Relaxed structures: I4/mmm In(101) on I41/a BaMoO4(001)

10 cells of In(101) on 3 of BaMoO4(001), with [1-3-1] along [100]; the film is strained by +0.9% and −2.6% in the plane and +1.7% along its normal. The learned potential PET-MAD placed the film on the substrate, for up to three pairs of terminations. DFT then relaxed up to 6 Å on each side of the interface, with the rest of the substrate held and the rest of the film rigid, and the same atoms of each slab alone.

The interface (Ba18In50Mo18O72), relaxed in r2SCAN+rVV10:
158
Lattice="5.5882 0 0 0 16.7646 0 0 0 44.8" pbc="T T F"
O 4.354 2.029 6.86
O 1.219 3.564 6.859
O 4.354 7.617 6.86
O 1.219 9.152 6.859
O 4.354 13.205 6.86
O 1.219 14.741 6.859
Ba 2.793 -0.001 7.795
Ba 2.793 5.587 7.795
Ba 2.793 11.176 7.795
Mo 5.584 2.792 7.851
Mo 5.584 8.38 7.851
Mo 5.584 13.969 7.851
O 0.779 1.482 8.789
O 4.805 4.098 8.798
O 0.779 7.07 8.789
O 4.805 9.687 8.798
O 0.779 12.658 8.789
O 4.805 15.275 8.798
O 3.495 1.492 9.96
O 2.093 4.094 9.961
O 3.495 7.08 9.96
O 2.093 9.683 9.961
O 3.495 12.669 9.96
O 2.093 15.271 9.961
Ba 5.588 0.001 10.94
Mo 2.795 2.794 10.943
Ba 5.588 5.589 10.94
Mo 2.795 8.382 10.943
Ba 5.588 11.177 10.94
Mo 2.795 13.97 10.943
O 1.496 2.102 11.934
O 4.093 3.486 11.934
O 1.496 7.69 11.934
O 4.093 9.074 11.934
O 1.496 13.278 11.934
O 4.093 14.663 11.934
O 4.093 0.692 13.105
O 1.496 4.896 13.105
O 4.093 6.28 13.105
O 1.496 10.484 13.105
O 4.093 11.868 13.105
O 1.496 16.073 13.105
Mo 2.794 0 14.097
Ba 0 2.794 14.097
Mo 2.794 5.588 14.097
Ba 0 8.382 14.097
Mo 2.794 11.176 14.097
Ba 0 13.97 14.097
O 2.102 1.299 15.09
O 3.486 4.29 15.09
O 2.102 6.887 15.09
O 3.486 9.878 15.09
O 2.102 12.475 15.09
O 3.486 15.466 15.09
O 4.896 1.299 16.261
O 0.692 4.29 16.261
O 4.896 6.887 16.261
O 0.692 9.878 16.261
O 4.896 12.475 16.261
O 0.692 15.466 16.261
Mo 0 0 17.254
Ba 2.794 2.794 17.254
Mo 0 5.588 17.254
Ba 2.794 8.382 17.254
Mo 0 11.176 17.254
Ba 2.794 13.97 17.254
O 1.299 0.692 18.246
O 4.29 4.896 18.246
O 1.299 6.28 18.246
O 4.29 10.484 18.246
O 1.299 11.868 18.246
O 4.29 16.073 18.246
O 4.29 2.102 19.418
O 1.299 3.486 19.418
O 4.29 7.69 19.418
O 1.299 9.074 19.418
O 4.29 13.278 19.418
O 1.299 14.663 19.418
Ba 2.795 -0.001 20.403
Mo 0 2.794 20.414
Ba 2.794 5.59 20.4
Mo 5.587 8.384 20.409
Ba 2.795 11.178 20.361
Mo 0.001 13.97 20.41
O 0.708 1.504 21.41
O 4.879 4.082 21.41
O 0.69 7.087 21.407
O 4.857 9.661 21.399
O 0.731 12.692 21.4
O 4.9 15.267 21.409
O 1.993 9.7 22.413
O 3.6 12.657 22.419
O 3.572 1.486 22.526
O 2.012 4.1 22.515
O 3.506 7.041 22.572
O 2.079 15.308 22.578
Mo 2.794 2.798 23.446
Mo 2.747 8.428 23.412
Mo 2.842 13.925 23.419
Ba 5.586 5.632 23.599
Ba 0.003 11.171 23.556
Ba 0.005 16.73 23.605
O 3.955 9.209 24.414
O 1.638 13.137 24.424
O 1.57 2.061 24.49
O 4.015 3.547 24.483
O 1.468 7.817 24.465
O 4.118 14.544 24.473
In 4.198 3.64 27.047
In 1.342 8.57 27.044
In 4.309 13.848 27.033
In 1.422 2.008 27.061
In 1.514 12.12 27.134
In 4.233 0.396 27.222
In 1.405 5.26 27.203
In 4.144 6.946 27.172
In 4.197 10.307 27.165
In 1.485 15.488 27.191
In 0.631 0.346 29.894
In 3.406 2.028 29.911
In 0.608 3.659 29.902
In 3.403 5.331 29.882
In 0.595 7.029 29.875
In 3.379 8.702 29.88
In 0.613 10.374 29.864
In 3.412 12.075 29.883
In 0.614 13.734 29.88
In 3.423 15.4 29.882
In 2.503 0.466 32.628
In 5.297 2.143 32.628
In 2.503 3.819 32.628
In 5.297 5.495 32.628
In 2.503 7.172 32.628
In 5.297 8.848 32.628
In 2.503 10.525 32.628
In 5.297 12.201 32.628
In 2.503 13.878 32.628
In 5.297 15.554 32.628
In 4.38 0.494 35.294
In 1.586 2.171 35.294
In 4.38 3.847 35.294
In 1.586 5.523 35.294
In 4.38 7.2 35.294
In 1.586 8.876 35.294
In 4.38 10.553 35.294
In 1.586 12.229 35.294
In 4.38 13.906 35.294
In 1.586 15.582 35.294
In 0.691 0.494 38.013
In 3.485 2.17 38.013
In 0.691 3.846 38.013
In 3.485 5.523 38.013
In 0.691 7.199 38.013
In 3.485 8.876 38.013
In 0.691 10.552 38.013
In 3.485 12.229 38.013
In 0.691 13.905 38.013
In 3.485 15.582 38.013

The strained slab of I4/mmm In(101) alone (In50), relaxed in r2SCAN+rVV10:
50
Lattice="5.5882 0 0 0 16.7646 0 0 0 24" pbc="T T F"
In 4.347 0.452 6.558
In 1.553 2.128 6.558
In 4.347 3.805 6.558
In 1.553 5.481 6.558
In 4.347 7.158 6.558
In 1.553 8.834 6.558
In 4.347 10.511 6.558
In 1.553 12.187 6.558
In 4.347 13.864 6.558
In 1.553 15.54 6.558
In 0.641 0.465 9.289
In 3.435 2.142 9.289
In 0.641 3.818 9.289
In 3.435 5.495 9.289
In 0.641 7.171 9.289
In 3.435 8.848 9.289
In 0.641 10.524 9.289
In 3.435 12.2 9.289
In 0.641 13.877 9.289
In 3.435 15.553 9.289
In 2.535 0.487 11.993
In 5.329 2.164 11.993
In 2.535 3.84 11.993
In 5.329 5.517 11.993
In 2.535 7.193 11.993
In 5.329 8.87 11.993
In 2.535 10.546 11.993
In 5.329 12.223 11.993
In 2.535 13.899 11.993
In 5.329 15.576 11.993
In 4.412 0.515 14.659
In 1.618 2.192 14.659
In 4.412 3.868 14.659
In 1.618 5.545 14.659
In 4.412 7.221 14.659
In 1.618 8.898 14.659
In 4.412 10.574 14.659
In 1.618 12.25 14.659
In 4.412 13.927 14.659
In 1.618 15.603 14.659
In 0.723 0.515 17.378
In 3.517 2.191 17.378
In 0.723 3.868 17.378
In 3.517 5.544 17.378
In 0.723 7.221 17.378
In 3.517 8.897 17.378
In 0.723 10.574 17.378
In 3.517 12.25 17.378
In 0.723 13.927 17.378
In 3.517 15.603 17.378
